Relaxed point defects in CaNd2Os3Si9 (I4mm)

Each is one defect in a periodic cell, named by the atoms that it adds and removes. Nearby atoms may have rearranged, and its site needn't be the most stable one. Unless it was free, the lattice is the bulk crystal's, which may come from another functional.

One Nd vacancy (Ca5Nd9Os15Si45), relaxed in r2SCAN:
74
Lattice="8.4605 4.2303 0 4.2303 -8.4605 0 19.0362 -10.5757 -14.899" pbc="T T T"
Ca 27.502 -10.58 -14.854
Ca 23.268 -14.811 -14.837
Ca 27.497 -14.812 -14.838
Ca 19.042 -10.58 -14.835
Ca 23.272 -10.576 -14.838
Os 21.153 -12.694 -13.35
Os 21.152 -16.926 -13.348
Os 25.383 -12.688 -13.35
Os 21.152 -8.466 -13.33
Os 25.393 -8.456 -13.349
Si 21.148 -14.809 -12.297
Si 19.042 -12.705 -12.291
Si 23.267 -12.689 -12.295
Si 27.497 -12.686 -12.298
Si 16.906 -10.577 -12.283
Si 21.163 -10.583 -12.285
Si 25.379 -10.573 -12.296
Si 23.276 -8.46 -12.296
Si 19.033 -8.447 -12.29
Si 21.152 -6.343 -12.291
Si 19.038 -14.804 -10.729
Si 19.038 -10.578 -10.7
Si 23.267 -10.576 -10.729
Si 19.035 -6.35 -10.728
Si 23.269 -6.35 -10.728
Nd 16.922 -12.693 -9.922
Nd 21.152 -12.693 -9.925
Nd 16.921 -8.467 -9.922
Nd 21.151 -8.464 -9.916
Nd 21.152 -4.235 -9.928
Os 14.813 -10.575 -8.385
Os 19.036 -10.577 -8.369
Os 19.034 -6.357 -8.385
Os 14.804 -6.335 -8.386
Os 19.025 -2.116 -8.385
Si 14.796 -12.69 -7.327
Si 12.692 -10.567 -7.333
Si 16.929 -10.582 -7.281
Si 14.789 -8.456 -7.333
Si 19.022 -8.472 -7.278
Si 12.686 -6.351 -7.333
Si 16.919 -6.344 -7.327
Si 14.81 -4.22 -7.277
Si 19.031 -4.235 -7.332
Si 16.911 -2.106 -7.278
Si 12.688 -8.46 -5.752
Si 16.994 -8.542 -5.725
Si 8.379 -4.307 -5.724
Si 12.776 -4.158 -5.724
Si 16.847 -4.147 -5.725
Nd 10.561 -10.577 -4.979
Nd 14.823 -6.35 -4.98
Nd 10.576 -6.33 -4.979
Nd 10.577 -2.134 -4.98
Os 8.452 -8.455 -3.402
Os 12.689 -8.458 -3.416
Os 8.458 -4.23 -3.4
Os 12.695 -4.221 -3.4
Os 12.701 -0.004 -3.4
Si 10.572 -8.443 -2.355
Si 12.695 -6.342 -2.351
Si 10.577 -4.229 -2.359
Si 4.216 -2.113 -2.358
Si 10.577 -0.006 -2.356
Si 8.45 -6.341 -2.336
Si 6.349 -4.232 -2.334
Si 14.807 -4.216 -2.336
Si 8.451 -2.111 -2.348
Si 12.681 -2.113 -2.327
Si 10.569 -6.353 -0.797
Si 6.354 -6.347 -0.768
Si 2.119 -2.105 -0.798
Si 6.354 -2.13 -0.794
Si 10.595 -2.112 -0.796
